Relaxed structures from a DFT study of Ca in place of Al at the 180° domain wall on (10-10) in wurtzite AlN

They can include metastable forms and reference structures, such as a clean host or a free molecule. Learned potentials proposed many of the starting structures, and made any amorphous part.

The defect with the wall at one place (Al215CaN216, charge -1), relaxed in r2SCAN+rVV10:
432
Lattice="14.9181 0 0 0 12.4148 0 -0.0006 1.5534 24.2525" pbc="T T T"
N 2.723 2.242 0.943
N 7.694 2.242 0.941
Al 9.614 2.242 0.948
N 12.666 2.243 0.939
Al 14.586 2.243 0.946
N 2.724 5.346 0.94
Al 4.643 5.346 0.949
N 7.694 5.346 0.94
Al 9.613 5.346 0.946
N 12.665 5.346 0.936
Al 14.585 5.347 0.941
N 2.723 8.45 0.941
Al 4.642 8.45 0.949
N 12.666 8.45 0.938
Al 14.587 8.45 0.945
N 7.694 8.45 0.94
Al 9.614 8.45 0.947
N 2.723 11.554 0.942
Al 4.642 11.554 0.95
N 7.694 11.554 0.941
Al 9.614 11.554 0.947
N 12.666 11.554 0.939
Al 14.587 11.554 0.946
Al 4.642 2.242 0.95
N 0.252 0.691 1.808
Al 2.139 0.691 1.805
N 5.225 0.691 1.815
Al 7.112 0.691 1.805
N 10.197 0.691 1.813
Al 12.084 0.691 1.802
N 0.252 3.797 1.805
Al 2.14 3.795 1.803
N 5.225 3.795 1.815
Al 7.112 3.795 1.804
N 10.195 3.795 1.812
Al 12.083 3.795 1.8
N 0.252 6.896 1.805
Al 2.14 6.897 1.803
N 5.225 6.898 1.814
Al 7.112 6.898 1.804
N 10.196 6.898 1.812
Al 12.083 6.897 1.8
N 0.252 10.001 1.808
Al 2.139 10.002 1.804
N 5.225 10.002 1.815
Al 7.112 10.002 1.805
N 10.197 10.002 1.813
Al 12.084 10.002 1.802
N 2.73 0.691 3.6
Al 4.624 0.691 3.611
N 7.702 0.691 3.601
Al 9.597 0.69 3.608
N 12.674 0.692 3.597
Al 14.57 0.693 3.603
N 2.731 3.797 3.598
Al 4.625 3.795 3.609
N 7.702 3.795 3.6
Al 9.596 3.796 3.607
N 12.673 3.797 3.595
Al 14.568 3.8 3.597
N 2.731 6.896 3.597
Al 4.625 6.898 3.609
N 7.702 6.897 3.6
Al 9.596 6.897 3.607
N 12.673 6.896 3.595
Al 14.568 6.893 3.597
N 2.73 10.001 3.6
Al 4.624 10.002 3.61
N 7.702 10.002 3.601
Al 9.597 10.002 3.608
N 12.674 10.001 3.597
Al 14.57 10 3.603
Al 2.141 2.245 4.493
N 5.217 2.244 4.495
Al 7.115 2.243 4.496
N 10.186 2.244 4.492
Al 12.085 2.245 4.49
N 0.243 2.253 4.473
N 0.242 5.346 4.49
Al 2.142 5.346 4.495
N 5.216 5.346 4.497
Al 7.114 5.346 4.497
N 10.187 5.346 4.496
Al 12.086 5.346 4.494
N 0.243 8.44 4.473
Al 2.141 8.447 4.493
N 5.217 8.449 4.495
Al 7.115 8.45 4.496
N 10.186 8.449 4.492
Al 12.084 8.448 4.49
N 0.242 11.554 4.481
Al 2.14 11.554 4.497
N 5.215 11.554 4.496
Al 7.114 11.554 4.497
N 10.19 11.554 4.494
Al 12.09 11.554 4.494
N 2.732 2.249 6.28
Al 4.626 2.244 6.291
N 7.702 2.245 6.285
Al 9.599 2.245 6.288
N 12.668 2.249 6.277
Al 14.567 2.26 6.263
N 2.728 5.347 6.285
Al 4.625 5.347 6.293
N 7.701 5.347 6.286
Al 9.598 5.347 6.292
N 12.672 5.347 6.284
Al 14.57 5.347 6.287
N 2.732 8.445 6.28
Al 4.626 8.449 6.291
N 7.702 8.448 6.285
Al 9.599 8.448 6.288
N 12.668 8.444 6.277
Al 14.567 8.433 6.263
N 2.727 11.554 6.287
Al 4.623 11.554 6.293
N 7.704 11.554 6.285
Al 9.601 11.554 6.29
N 12.674 11.554 6.282
Al 14.578 11.554 6.281
N 0.242 0.723 7.12
N 0.242 9.97 7.12
Al 2.136 0.697 7.181
N 5.22 0.691 7.177
Al 7.112 0.692 7.18
N 10.185 0.695 7.176
Al 12.085 0.694 7.178
N 0.24 3.798 7.175
Al 2.139 3.794 7.184
N 5.216 3.796 7.184
Al 7.112 3.796 7.185
N 10.187 3.796 7.183
Al 12.084 3.795 7.183
N 0.24 6.895 7.175
Al 2.139 6.899 7.184
N 5.216 6.897 7.184
Al 7.112 6.898 7.185
N 10.187 6.897 7.183
Al 12.084 6.898 7.183
Al 2.136 9.996 7.181
N 5.22 10.002 7.177
Al 7.112 10.002 7.18
N 10.185 9.998 7.176
Al 12.085 10 7.178
Al 14.581 0.698 8.917
Al 14.581 9.996 8.918
N 2.76 0.713 8.961
Al 4.641 0.698 8.978
N 7.688 0.696 8.971
Al 9.584 0.696 8.971
N 12.669 0.693 8.965
N 2.726 3.798 8.973
Al 4.623 3.796 8.981
N 7.704 3.798 8.973
Al 9.601 3.795 8.98
N 12.67 3.794 8.972
Al 14.573 3.791 8.974
N 2.726 6.896 8.973
Al 4.623 6.897 8.981
N 7.704 6.895 8.973
Al 9.601 6.899 8.98
N 12.67 6.9 8.972
Al 14.573 6.903 8.974
N 2.76 9.98 8.961
Al 4.641 9.995 8.978
N 7.688 9.997 8.971
Al 9.584 9.998 8.971
N 12.669 10.001 8.965
N 0.337 11.554 9.573
Al 2.155 11.554 9.815
N 10.138 11.554 9.838
N 0.239 2.241 9.87
Al 2.141 2.24 9.873
Al 7.109 2.249 9.865
N 10.18 2.242 9.876
Al 12.082 2.237 9.868
N 5.224 2.251 9.87
N 0.236 5.347 9.862
Al 2.134 5.347 9.87
N 5.216 5.347 9.874
Al 7.11 5.347 9.868
N 10.186 5.347 9.872
Al 12.081 5.347 9.864
N 5.224 8.443 9.87
Al 7.109 8.445 9.865
N 0.239 8.452 9.87
Al 2.141 8.454 9.873
N 10.18 8.452 9.876
Al 12.082 8.456 9.868
N 5.211 11.554 9.879
Al 7.114 11.554 9.876
Al 12.033 11.554 9.851
Al 4.64 2.25 11.672
N 12.668 2.247 11.662
N 2.768 2.265 11.655
N 7.693 2.251 11.659
Al 9.576 2.253 11.677
Al 14.569 2.293 11.693
N 2.741 5.347 11.661
Al 4.623 5.347 11.676
N 7.711 5.347 11.66
Al 9.597 5.347 11.674
N 12.666 5.347 11.657
Al 14.556 5.347 11.661
N 2.768 8.429 11.655
Al 4.64 8.444 11.672
N 7.693 8.443 11.659
Al 9.576 8.44 11.677
N 12.668 8.447 11.662
Al 14.569 8.401 11.692
N 2.678 11.554 11.669
Al 4.591 11.554 11.677
N 7.722 11.554 11.661
Al 9.638 11.554 11.676
N 12.39 11.554 11.658
Ca 14.614 11.554 11.682
N 0.229 3.845 12.539
Al 2.145 3.798 12.529
N 5.215 3.801 12.544
Al 7.127 3.8 12.534
N 10.17 3.799 12.545
Al 12.091 3.796 12.532
N 0.229 6.849 12.539
Al 2.145 6.896 12.529
N 5.215 6.893 12.544
Al 7.127 6.894 12.534
N 10.17 6.894 12.545
Al 12.091 6.898 12.532
N 5.203 10.006 12.54
Al 7.136 10.008 12.532
Al 12.032 9.989 12.533
N 5.203 13.103 12.54
Al 7.136 13.1 12.532
Al 12.032 13.119 12.533
Al 2.17 9.953 12.572
N 10.112 9.972 12.571
N 10.111 13.136 12.571
Al 2.17 13.156 12.572
N 0.33 0.952 12.684
N 0.33 9.742 12.684
Al 0.331 3.792 14.415
N 2.255 3.791 14.414
Al 5.311 3.8 14.419
N 7.232 3.799 14.415
Al 10.278 3.794 14.422
N 12.198 3.795 14.414
Al 0.331 6.903 14.415
N 2.255 6.904 14.414
Al 5.311 6.894 14.419
N 7.232 6.895 14.415
Al 10.278 6.9 14.422
N 12.198 6.899 14.414
Al 5.303 9.999 14.419
N 7.225 9.999 14.415
Al 10.259 9.998 14.435
N 12.179 9.999 14.418
Al 5.303 13.11 14.419
N 7.225 13.11 14.415
Al 10.259 13.111 14.435
N 12.179 13.111 14.418
Al 0.387 9.96 14.475
N 2.319 10.008 14.465
Al 0.387 13.149 14.475
N 2.319 13.102 14.465
Al 7.805 2.245 15.279
Al 12.785 2.241 15.279
Al 2.854 2.253 15.295
N 4.741 2.254 15.299
N 9.691 2.252 15.304
N 14.669 2.267 15.341
Al 2.831 5.347 15.273
N 4.723 5.347 15.293
Al 7.813 5.347 15.278
N 9.7 5.347 15.294
Al 12.786 5.347 15.275
N 14.672 5.347 15.296
Al 2.854 8.441 15.295
N 4.741 8.44 15.299
Al 7.805 8.449 15.279
N 9.691 8.442 15.304
N 14.669 8.428 15.341
Al 12.785 8.454 15.279
Al 2.873 11.555 15.31
N 4.757 11.554 15.306
Al 7.798 11.555 15.279
N 9.684 11.555 15.302
Al 12.792 11.555 15.259
N 14.688 11.555 15.289
N 2.253 2.25 17.097
Al 5.329 2.246 17.089
N 7.222 2.244 17.085
Al 10.297 2.246 17.088
N 12.19 2.246 17.084
Al 0.355 2.255 17.108
Al 0.351 5.347 17.085
N 2.249 5.347 17.081
Al 5.324 5.347 17.083
N 7.22 5.347 17.08
Al 10.299 5.347 17.084
N 12.194 5.347 17.079
Al 0.355 8.439 17.108
N 2.253 8.445 17.096
Al 5.329 8.449 17.089
Al 10.297 8.448 17.088
N 12.19 8.449 17.084
N 7.222 8.45 17.085
Al 0.356 11.555 17.087
N 2.253 11.555 17.103
Al 5.335 11.555 17.093
N 7.225 11.555 17.088
Al 10.301 11.555 17.083
N 12.198 11.555 17.073
Al 2.838 3.8 17.978
N 4.736 3.798 17.981
Al 7.809 3.797 17.972
N 9.706 3.798 17.98
Al 12.782 3.796 17.972
N 14.679 3.804 17.994
Al 2.838 6.894 17.978
N 4.736 6.897 17.981
Al 7.809 6.898 17.972
N 9.706 6.896 17.98
Al 12.782 6.898 17.972
N 14.679 6.891 17.994
Al 2.838 10 17.98
N 4.738 10.001 17.981
Al 7.812 10.003 17.973
N 9.709 10.003 17.979
Al 12.783 10.003 17.966
N 14.682 10.002 17.984
Al 2.838 13.109 17.98
N 4.738 13.108 17.981
Al 7.812 13.107 17.973
N 9.709 13.107 17.979
Al 12.783 13.106 17.967
N 14.682 13.107 17.984
Al 0.35 3.799 19.777
N 2.249 3.798 19.775
Al 5.323 3.796 19.771
N 7.221 3.796 19.769
Al 10.295 3.796 19.769
N 12.192 3.796 19.769
Al 0.35 6.895 19.777
N 2.249 6.897 19.775
Al 5.323 6.898 19.77
N 7.221 6.899 19.769
Al 10.295 6.898 19.769
N 12.192 6.898 19.769
Al 0.35 10.004 19.772
N 2.249 10.002 19.776
Al 5.323 10.002 19.771
N 7.222 10.003 19.769
Al 10.296 10.003 19.768
N 12.194 10.004 19.766
Al 0.35 13.106 19.772
N 2.249 13.108 19.776
Al 5.323 13.108 19.771
N 7.222 13.107 19.769
Al 10.296 13.107 19.768
N 12.194 13.106 19.766
Al 2.84 2.245 20.659
N 4.735 2.245 20.665
Al 7.812 2.244 20.655
N 9.707 2.244 20.663
Al 12.785 2.244 20.653
N 14.68 2.244 20.666
Al 2.841 5.347 20.661
N 4.736 5.347 20.666
Al 7.812 5.347 20.656
N 9.706 5.347 20.665
Al 12.784 5.347 20.656
N 14.678 5.347 20.672
Al 2.84 8.45 20.659
N 4.735 8.45 20.665
Al 7.812 8.451 20.655
N 9.707 8.451 20.663
Al 12.785 8.451 20.653
N 14.68 8.451 20.665
Al 2.84 11.555 20.658
N 4.735 11.555 20.665
Al 7.813 11.555 20.655
N 9.707 11.555 20.663
Al 12.785 11.555 20.653
N 14.68 11.555 20.666
N 7.212 2.244 22.45
N 12.184 2.244 22.448
N 12.183 5.347 22.45
N 7.212 8.451 22.45
N 12.184 8.452 22.447
N 7.212 11.555 22.45
N 12.184 11.555 22.448
Al 0.352 2.244 22.461
N 2.24 2.244 22.453
Al 5.325 2.244 22.462
Al 10.297 2.244 22.459
Al 0.352 5.347 22.464
N 2.24 5.348 22.454
Al 5.325 5.347 22.462
N 7.212 5.347 22.45
Al 10.296 5.347 22.46
Al 0.352 8.452 22.46
N 2.24 8.451 22.453
Al 5.325 8.451 22.461
Al 10.296 8.452 22.459
Al 0.352 11.555 22.461
N 2.24 11.555 22.453
Al 5.325 11.555 22.461
Al 10.297 11.555 22.459
Al 2.823 3.796 23.319
N 4.743 3.796 23.325
Al 7.795 3.796 23.317
N 9.714 3.795 23.323
Al 12.767 3.795 23.315
N 14.686 3.795 23.323
Al 2.824 6.9 23.318
N 4.744 6.9 23.324
Al 7.794 6.9 23.316
N 9.714 6.9 23.322
Al 12.766 6.9 23.312
N 14.685 6.9 23.32
Al 2.823 10.003 23.318
N 4.743 10.003 23.324
Al 7.795 10.003 23.316
N 9.714 10.003 23.322
Al 12.767 10.003 23.314
N 14.686 10.003 23.321
Al 2.823 13.107 23.318
N 4.743 13.107 23.324
Al 7.795 13.107 23.316
N 9.714 13.107 23.322
Al 12.767 13.107 23.314
N 14.687 13.107 23.322

The defect with the wall at one place (Al215CaN216, charge -1), relaxed in r2SCAN+rVV10:
432
Lattice="14.9181 0 0 0 12.4148 0 -0.0006 1.5534 24.2525" pbc="T T T"
N 2.723 2.242 0.942
Al 4.642 2.242 0.949
N 7.694 2.242 0.941
Al 9.614 2.242 0.947
N 12.666 2.243 0.94
Al 14.586 2.243 0.947
N 2.724 5.346 0.94
Al 4.643 5.346 0.948
N 7.694 5.346 0.94
Al 9.613 5.346 0.946
N 12.665 5.346 0.937
Al 14.585 5.347 0.942
N 2.723 8.45 0.941
Al 4.642 8.45 0.948
N 12.666 8.45 0.939
Al 14.586 8.45 0.946
N 7.694 8.45 0.94
Al 9.614 8.45 0.947
N 2.723 11.554 0.942
Al 4.642 11.553 0.949
N 7.694 11.554 0.941
Al 9.614 11.553 0.947
N 12.666 11.554 0.94
Al 14.587 11.553 0.947
N 0.253 0.691 1.809
Al 2.14 0.691 1.805
N 5.226 0.691 1.815
Al 7.113 0.691 1.805
N 10.197 0.691 1.813
Al 12.085 0.691 1.803
N 0.253 3.797 1.805
Al 2.141 3.795 1.802
N 5.226 3.795 1.814
Al 7.113 3.795 1.804
N 10.196 3.795 1.812
Al 12.083 3.795 1.801
N 0.253 6.896 1.806
Al 2.141 6.897 1.802
N 5.226 6.898 1.814
Al 7.113 6.898 1.804
N 10.196 6.898 1.812
Al 12.083 6.897 1.801
N 0.253 10.001 1.808
Al 2.14 10.002 1.804
N 5.226 10.002 1.814
Al 7.113 10.002 1.805
N 10.197 10.002 1.812
Al 12.085 10.002 1.803
N 2.731 0.691 3.6
Al 4.626 0.691 3.61
N 7.704 0.691 3.601
Al 9.599 0.69 3.608
N 12.676 0.692 3.598
Al 14.572 0.693 3.603
N 2.732 3.797 3.597
Al 4.626 3.795 3.609
N 7.703 3.796 3.6
Al 9.598 3.796 3.607
N 12.674 3.797 3.596
Al 14.57 3.8 3.597
N 2.732 6.896 3.597
Al 4.626 6.898 3.609
N 7.703 6.897 3.6
Al 9.598 6.897 3.607
N 12.674 6.896 3.595
Al 14.57 6.893 3.597
N 2.731 10.001 3.6
Al 4.626 10.001 3.61
N 7.704 10.002 3.601
Al 9.599 10.002 3.608
N 12.676 10.001 3.598
Al 14.572 10 3.603
Al 2.143 2.246 4.493
N 5.219 2.244 4.495
Al 7.117 2.244 4.496
N 10.188 2.244 4.492
Al 12.087 2.245 4.491
N 0.245 2.253 4.474
N 0.243 5.346 4.491
Al 2.144 5.346 4.495
N 5.218 5.346 4.497
Al 7.116 5.346 4.497
N 10.189 5.346 4.496
Al 12.088 5.346 4.495
N 0.245 8.44 4.474
Al 2.143 8.447 4.493
N 5.219 8.449 4.495
Al 7.117 8.449 4.496
N 10.188 8.448 4.492
Al 12.086 8.448 4.491
N 0.244 11.554 4.481
Al 2.142 11.554 4.497
N 5.218 11.554 4.496
Al 7.116 11.554 4.497
N 10.192 11.554 4.494
Al 12.092 11.554 4.495
N 2.735 2.249 6.279
Al 4.629 2.244 6.291
N 7.705 2.246 6.285
Al 9.602 2.245 6.287
N 12.671 2.249 6.278
Al 14.57 2.261 6.263
N 2.731 5.347 6.285
Al 4.628 5.346 6.293
N 7.704 5.346 6.287
Al 9.601 5.346 6.292
N 12.675 5.347 6.285
Al 14.573 5.346 6.289
N 2.735 8.444 6.279
Al 4.629 8.449 6.291
N 7.705 8.447 6.285
Al 9.602 8.447 6.287
N 12.671 8.444 6.278
Al 14.57 8.432 6.263
N 2.73 11.554 6.286
Al 4.626 11.554 6.293
N 7.707 11.554 6.286
Al 9.604 11.554 6.29
N 12.677 11.554 6.284
Al 14.581 11.554 6.281
N 0.245 0.724 7.118
N 0.245 9.969 7.118
Al 2.14 0.697 7.181
N 5.224 0.691 7.176
Al 7.116 0.692 7.182
N 10.188 0.695 7.176
Al 12.089 0.694 7.181
N 0.243 3.798 7.178
Al 2.142 3.795 7.185
N 5.219 3.796 7.185
Al 7.116 3.796 7.187
N 10.19 3.796 7.183
Al 12.088 3.795 7.186
N 0.243 6.895 7.178
Al 2.142 6.898 7.185
N 5.219 6.897 7.185
Al 7.116 6.898 7.187
N 10.19 6.897 7.183
Al 12.088 6.898 7.186
Al 2.14 9.996 7.181
N 5.224 10.002 7.176
Al 7.116 10.001 7.182
N 10.188 9.998 7.176
Al 12.089 10 7.181
Al 14.585 0.698 8.915
Al 14.585 9.995 8.915
N 2.766 0.714 8.959
Al 4.646 0.698 8.976
N 7.692 0.697 8.972
Al 9.586 0.697 8.969
N 12.673 0.692 8.967
N 2.73 3.798 8.973
Al 4.627 3.796 8.98
N 7.708 3.798 8.974
Al 9.605 3.795 8.979
N 12.675 3.793 8.975
Al 14.576 3.79 8.977
N 2.73 6.895 8.973
Al 4.627 6.897 8.98
N 7.708 6.895 8.974
Al 9.605 6.899 8.979
N 12.675 6.9 8.975
Al 14.576 6.903 8.977
N 2.766 9.979 8.959
Al 4.646 9.995 8.976
N 7.692 9.996 8.972
Al 9.586 9.997 8.969
N 12.673 10.002 8.967
N 0.345 11.554 9.564
Al 2.163 11.554 9.814
N 10.14 11.554 9.834
N 0.245 2.239 9.874
Al 2.149 2.24 9.876
Al 7.116 2.249 9.871
N 10.185 2.242 9.875
Al 12.091 2.236 9.877
N 5.229 2.251 9.871
N 0.241 5.347 9.867
Al 2.141 5.347 9.876
N 5.22 5.347 9.875
Al 7.117 5.347 9.874
N 10.19 5.347 9.873
Al 12.088 5.347 9.871
N 5.229 8.443 9.871
Al 7.116 8.445 9.872
N 0.245 8.454 9.874
Al 2.149 8.454 9.876
N 10.185 8.451 9.875
Al 12.091 8.457 9.877
N 5.217 11.554 9.879
Al 7.124 11.554 9.883
Al 12.036 11.554 9.858
Al 4.646 2.249 11.667
N 7.69 2.25 11.665
N 12.672 2.246 11.669
N 2.764 2.265 11.657
Al 9.586 2.253 11.67
Al 14.585 2.287 11.694
N 2.737 5.347 11.666
Al 4.63 5.347 11.671
N 7.706 5.347 11.666
Al 9.604 5.347 11.669
N 12.666 5.347 11.662
Al 14.566 5.347 11.663
N 2.764 8.429 11.657
Al 4.646 8.445 11.667
N 7.691 8.444 11.665
Al 9.586 8.441 11.67
N 12.672 8.448 11.669
Al 14.585 8.407 11.694
N 2.674 11.554 11.668
Al 4.599 11.554 11.671
N 7.724 11.554 11.668
Al 9.659 11.554 11.67
N 12.382 11.554 11.665
Ca 14.622 11.554 11.663
N 0.243 3.843 12.57
Al 2.134 3.798 12.557
N 5.222 3.8 12.572
Al 7.112 3.799 12.561
N 10.185 3.8 12.566
Al 12.082 3.795 12.557
N 0.243 6.851 12.57
Al 2.135 6.896 12.557
N 5.222 6.893 12.572
Al 7.112 6.895 12.561
N 10.185 6.894 12.566
Al 12.082 6.899 12.557
Al 2.158 9.954 12.591
N 5.215 10.007 12.565
Al 7.12 10.01 12.556
N 10.139 9.969 12.586
Al 12.032 9.991 12.566
N 5.215 13.102 12.565
Al 7.12 13.099 12.556
N 10.139 13.14 12.586
Al 12.032 13.118 12.566
Al 2.158 13.155 12.591
N 0.342 0.944 12.722
N 0.342 9.749 12.722
N 2.731 3.794 14.359
Al 4.62 3.795 14.366
N 7.713 3.798 14.356
Al 9.601 3.796 14.366
N 12.68 3.796 14.354
Al 14.574 3.799 14.369
N 2.731 6.9 14.359
Al 4.62 6.899 14.366
N 7.713 6.896 14.356
Al 9.601 6.898 14.366
N 12.68 6.898 14.354
Al 14.574 6.895 14.369
N 2.767 9.999 14.389
Al 4.64 10.002 14.374
N 7.698 10 14.363
Al 9.583 9.996 14.375
N 12.677 9.998 14.359
Al 14.578 9.958 14.404
N 2.767 13.11 14.389
Al 4.64 13.107 14.374
N 7.699 13.109 14.363
Al 9.583 13.113 14.375
N 12.677 13.111 14.359
Al 14.578 13.151 14.404
Al 2.14 2.244 15.235
Al 7.127 2.248 15.225
N 10.176 2.248 15.24
Al 12.1 2.245 15.226
N 5.214 2.251 15.235
N 0.228 5.347 15.247
Al 2.145 5.347 15.225
N 5.205 5.347 15.232
Al 7.125 5.347 15.222
N 10.182 5.347 15.233
Al 12.103 5.347 15.222
N 5.214 8.443 15.235
Al 7.127 8.446 15.225
N 10.176 8.446 15.24
Al 12.1 8.449 15.226
Al 2.14 8.45 15.235
N 0.231 11.555 15.236
Al 2.157 11.554 15.224
N 5.22 11.554 15.238
Al 7.129 11.555 15.228
N 10.173 11.554 15.231
Al 12.102 11.554 15.216
N 0.221 2.278 15.297
N 0.221 8.416 15.297
N 2.26 2.246 17.121
Al 5.306 2.245 17.109
N 7.228 2.244 17.107
Al 10.28 2.246 17.112
N 12.198 2.246 17.11
Al 0.34 2.255 17.143
Al 0.333 5.347 17.118
N 2.255 5.347 17.109
Al 5.306 5.347 17.107
N 7.226 5.347 17.103
Al 10.281 5.347 17.108
N 12.2 5.347 17.106
Al 0.34 8.44 17.143
N 2.26 8.449 17.121
Al 5.306 8.45 17.109
N 7.228 8.45 17.107
Al 10.28 8.449 17.112
N 12.198 8.448 17.11
Al 0.335 11.555 17.111
N 2.254 11.555 17.112
Al 5.31 11.555 17.11
N 7.231 11.555 17.11
Al 10.281 11.555 17.106
N 12.199 11.555 17.103
Al 2.839 3.798 17.971
N 4.727 3.797 17.982
Al 7.809 3.796 17.965
N 9.696 3.798 17.982
Al 12.783 3.797 17.969
N 14.668 3.804 18.003
Al 2.839 6.897 17.971
N 4.727 6.897 17.982
Al 7.809 6.898 17.965
N 9.696 6.897 17.982
Al 12.783 6.898 17.969
N 14.668 6.89 18.003
Al 2.839 10.004 17.968
N 4.727 10.003 17.98
Al 7.81 10.002 17.965
N 9.698 10.003 17.98
Al 12.783 10.003 17.964
N 14.67 10.004 17.99
Al 2.839 13.105 17.968
N 4.727 13.106 17.981
Al 7.811 13.107 17.966
N 9.698 13.107 17.98
Al 12.783 13.107 17.964
N 14.67 13.105 17.99
Al 0.351 3.799 19.786
N 2.247 3.797 19.774
Al 5.323 3.796 19.773
N 7.219 3.796 19.767
Al 10.294 3.796 19.773
N 12.189 3.796 19.77
Al 0.35 6.895 19.786
N 2.247 6.897 19.774
Al 5.323 6.899 19.773
N 7.219 6.899 19.767
Al 10.294 6.898 19.773
N 12.189 6.898 19.77
Al 0.35 10.005 19.778
N 2.247 10.004 19.772
Al 5.323 10.003 19.772
N 7.219 10.003 19.768
Al 10.295 10.003 19.771
N 12.19 10.003 19.767
Al 0.35 13.105 19.778
N 2.247 13.106 19.772
Al 5.323 13.107 19.772
N 7.219 13.107 19.768
Al 10.295 13.107 19.771
N 12.191 13.107 19.767
Al 2.837 2.243 20.655
N 4.733 2.244 20.663
Al 7.808 2.244 20.653
N 9.704 2.244 20.662
Al 12.781 2.243 20.653
N 14.678 2.243 20.668
Al 2.838 5.347 20.658
N 4.734 5.347 20.665
Al 7.808 5.347 20.653
N 9.703 5.347 20.664
Al 12.781 5.347 20.656
N 14.676 5.347 20.675
Al 2.837 8.451 20.655
N 4.733 8.451 20.663
Al 7.808 8.451 20.652
N 9.704 8.451 20.662
Al 12.781 8.452 20.652
N 14.678 8.452 20.666
Al 2.837 11.555 20.655
N 4.733 11.555 20.663
Al 7.809 11.555 20.652
N 9.704 11.555 20.662
Al 12.781 11.555 20.653
N 14.677 11.555 20.668
N 7.211 2.244 22.449
N 12.183 2.244 22.45
N 7.211 5.347 22.45
N 7.211 8.451 22.449
N 12.182 8.452 22.448
N 7.211 11.555 22.449
N 12.182 11.555 22.449
Al 0.351 2.243 22.463
N 2.239 2.244 22.452
Al 5.324 2.244 22.461
Al 10.295 2.244 22.459
Al 0.352 5.347 22.466
N 2.239 5.347 22.454
Al 5.324 5.347 22.461
Al 10.295 5.347 22.46
N 12.181 5.347 22.451
Al 0.351 8.452 22.462
N 2.239 8.451 22.451
Al 5.324 8.452 22.46
Al 10.295 8.452 22.459
Al 0.351 11.555 22.463
N 2.239 11.555 22.452
Al 5.324 11.555 22.46
Al 10.295 11.555 22.459
Al 2.822 3.795 23.318
N 4.742 3.795 23.323
Al 7.793 3.795 23.316
N 9.713 3.795 23.322
Al 12.766 3.795 23.315
N 14.686 3.795 23.324
Al 2.823 6.9 23.316
N 4.743 6.9 23.322
Al 7.793 6.9 23.315
N 9.713 6.9 23.321
Al 12.765 6.9 23.313
N 14.685 6.901 23.32
Al 2.822 10.003 23.317
N 4.742 10.003 23.323
Al 7.793 10.003 23.315
N 9.713 10.003 23.322
Al 12.766 10.003 23.314
N 14.686 10.003 23.322
Al 2.822 13.107 23.317
N 4.742 13.107 23.323
Al 7.793 13.107 23.316
N 9.713 13.107 23.322
Al 12.766 13.107 23.315
N 14.686 13.106 23.323
